Relaxed surfaces of BeBr2 (Pca21)

Miller indices refer to the conventional cell with roughly a = 13.4 Å, b = 3.6 Å, c = 6.1 Å. A slab's termination, or an adsorbate's site, needn't be the most stable one. Unless it was free, the lattice is the bulk crystal's, which may come from another functional.

A (100) slab (4 Be and 8 Br atoms), relaxed in r2SCAN+rVV10:
12
Lattice="3.5542 0 0 0 6.0359 0 0 0 24.9953" pbc="T T F"
Br 1.777 4.354 6.928
Br 3.554 1.504 8.123
Be 3.554 3.705 8.081
Be 3.554 0.687 10.137
Br 3.554 4.521 10.1
Br 1.777 1.344 11.283
Br 1.778 4.362 13.713
Br 0 1.503 14.895
Be 0 3.705 14.858
Be 0 0.687 16.914
Br 0 4.522 16.872
Br 1.778 1.336 18.067
